Relaxed structures: ZrNiGe

Films of ZrNiGe with (110) faces were cut to different thicknesses. Each has the bulk's composition, and bare surfaces. Indices refer to the conventional cell of the ordered crystal (F-43m). The in-plane lattice was held at the bulk's, and all atoms relaxed.

The (110) surface of ZrNiGe (F-43m), 4.1 Å film, relaxed in r2SCAN:
6
Lattice="5.8567 0 0 0 4.1413 0 0 0 15.058" pbc="T T F"
Ni 4.455 0 6.522
Ge 0 2.071 6.487
Zr 2.866 2.071 6.643
Zr 5.794 0 8.415
Ni 1.526 2.071 8.536
Ge 2.929 0 8.571

The (110) surface of ZrNiGe (F-43m), 4.1 Å film, relaxed in PBEsol:
6
Lattice="5.8207 0 0 0 4.1158 0 0 0 15.058" pbc="T T F"
Ni 4.424 0 6.521
Ge 5.816 2.058 6.505
Zr 2.856 2.058 6.641
Zr 5.767 0 8.417
Ni 1.514 2.058 8.537
Ge 2.906 0 8.553

The (110) surface of ZrNiGe (F-43m), 4.1 Å film, relaxed in r2SCAN+rVV10:
6
Lattice="5.8401 0 0 0 4.1296 0 0 0 15.058" pbc="T T F"
Ni 4.444 0 6.521
Ge 5.839 2.065 6.488
Zr 2.856 2.065 6.639
Zr 5.776 0 8.419
Ni 1.524 2.065 8.537
Ge 2.919 0 8.57

The (110) surface of ZrNiGe (F-43m), 6.2 Å film, relaxed in r2SCAN:
9
Lattice="5.8567 0 0 0 4.1413 0 0 0 17.1159" pbc="T T F"
Zr 2.901 2.071 6.487
Ge 5.751 2.071 6.522
Ni 4.405 0 6.595
Zr 0.073 0 8.558
Ge 2.974 0 8.558
Ni 1.588 2.071 8.558
Ni 4.405 0 10.52
Zr 2.901 2.071 10.629
Ge 5.751 2.071 10.594

The (110) surface of ZrNiGe (F-43m), 6.2 Å film, relaxed in PBEsol:
9
Lattice="5.8207 0 0 0 4.1158 0 0 0 17.1159" pbc="T T F"
Zr 2.885 2.058 6.495
Ni 4.381 0 6.594
Ge 5.704 2.058 6.552
Zr 0.077 0 8.558
Ge 2.967 0 8.558
Ni 1.575 2.058 8.558
Ni 4.381 0 10.522
Zr 2.885 2.058 10.621
Ge 5.704 2.058 10.564

The (110) surface of ZrNiGe (F-43m), 6.2 Å film, relaxed in r2SCAN+rVV10:
9
Lattice="5.8401 0 0 0 4.1296 0 0 0 17.1159" pbc="T T F"
Zr 2.888 2.065 6.485
Ge 5.735 2.065 6.527
Ni 4.394 0 6.597
Zr 0.075 0 8.558
Ge 2.968 0 8.558
Ni 1.585 2.065 8.558
Ni 4.394 0 10.519
Zr 2.888 2.065 10.631
Ge 5.735 2.065 10.589

The (110) surface of ZrNiGe (F-43m), 8.2 Å film, relaxed in r2SCAN:
12
Lattice="5.8567 0 0 0 4.1413 0 0 0 19.1739" pbc="T T F"
Zr 2.88 2.071 6.48
Ge 5.736 2.071 6.541
Ni 4.397 0 6.598
Ge 2.964 0 8.52
Ni 1.537 2.071 8.533
Zr 0.056 0 8.573
Ni 4.465 0 10.641
Zr 2.985 2.071 10.601
Ge 0.035 2.071 10.654
Ge 2.808 0 12.633
Ni 1.468 2.071 12.576
Zr 5.808 0 12.694

The (110) surface of ZrNiGe (F-43m), 8.2 Å film, relaxed in PBEsol:
12
Lattice="5.8207 0 0 0 4.1158 0 0 0 19.1739" pbc="T T F"
Zr 2.864 2.058 6.496
Ni 4.371 0 6.607
Ge 5.694 2.058 6.569
Ge 2.95 0 8.531
Ni 1.526 2.058 8.538
Zr 0.057 0 8.58
Ni 4.436 0 10.636
Ge 0.04 2.058 10.643
Zr 2.967 2.058 10.594
Ge 2.784 0 12.605
Ni 1.461 2.058 12.567
Zr 5.775 0 12.678

The (110) surface of ZrNiGe (F-43m), 8.2 Å film, relaxed in r2SCAN+rVV10:
12
Lattice="5.8401 0 0 0 4.1296 0 0 0 19.1739" pbc="T T F"
Zr 2.867 2.065 6.479
Ge 5.718 2.065 6.55
Ni 4.385 0 6.601
Ge 2.958 0 8.522
Ni 1.534 2.065 8.536
Zr 0.058 0 8.576
Ni 4.454 0 10.638
Zr 2.978 2.065 10.598
Ge 0.038 2.065 10.652
Ge 2.798 0 12.624
Ni 1.465 2.065 12.573
Zr 5.787 0 12.694

The (110) surface of ZrNiGe (F-43m), 10.3 Å film, relaxed in r2SCAN:
15
Lattice="5.8567 0 0 0 4.1413 0 0 0 21.2318" pbc="T T F"
Zr 2.868 2.071 6.477
Ge 5.729 2.071 6.525
Ni 4.384 0 6.586
Ge 2.952 0 8.522
Ni 1.537 2.071 8.535
Zr 0.04 0 8.554
Ni 4.415 0 10.616
Ge 0.044 2.071 10.616
Zr 2.982 2.071 10.616
Zr 0.04 0 12.678
Ge 2.952 0 12.71
Ni 1.537 2.071 12.697
Ni 4.384 0 14.646
Ge 5.729 2.071 14.706
Zr 2.868 2.071 14.754

The (110) surface of ZrNiGe (F-43m), 10.3 Å film, relaxed in PBEsol:
15
Lattice="5.8207 0 0 0 4.1158 0 0 0 21.2318" pbc="T T F"
Zr 2.854 2.058 6.497
Ni 4.358 0 6.598
Ge 5.682 2.058 6.564
Ge 2.94 0 8.537
Ni 1.526 2.058 8.545
Zr 0.041 0 8.57
Ni 4.391 0 10.616
Ge 0.044 2.058 10.616
Zr 2.963 2.058 10.616
Zr 0.041 0 12.662
Ge 2.94 0 12.695
Ni 1.526 2.058 12.687
Ni 4.358 0 14.634
Zr 2.854 2.058 14.735
Ge 5.682 2.058 14.668

The (110) surface of ZrNiGe (F-43m), 10.3 Å film, relaxed in r2SCAN+rVV10:
15
Lattice="5.8401 0 0 0 4.1296 0 0 0 21.2318" pbc="T T F"
Zr 2.855 2.065 6.48
Ge 5.71 2.065 6.537
Ni 4.372 0 6.592
Ge 2.946 0 8.527
Ni 1.534 2.065 8.54
Zr 0.042 0 8.56
Ni 4.404 0 10.616
Ge 0.045 2.065 10.616
Zr 2.975 2.065 10.616
Zr 0.042 0 12.671
Ge 2.946 0 12.705
Ni 1.534 2.065 12.692
Ni 4.372 0 14.64
Ge 5.71 2.065 14.695
Zr 2.855 2.065 14.752
